Relaxed crystal structures

CuGeAsTe (R3m), relaxed in HSE06:
{"group": "R3m", "cell": {"a": 4.109, "c": 20.197}, "sites": [["Cu", "3a", 0, 0, 0], ["Ge", "3a", 0, 0, 0.4994], ["As", "3a", 0, 0, 0.1175], ["Te", "3a", 0, 0, 0.6267]]}

CuGeAsTe (I212121), relaxed in HSE06:
{"group": "I2_12_12_1", "cell": {"a": 5.828, "b": 5.803, "c": 11.573}, "sites": [["Cu", "4c", 0, 0.25, 0.363], ["Ge", "4c", 0, 0.25, 0.8574], ["As", "4a", 0.2382, 0, 0.25], ["Te", "4b", 0.25, 0.5044, 0]]}
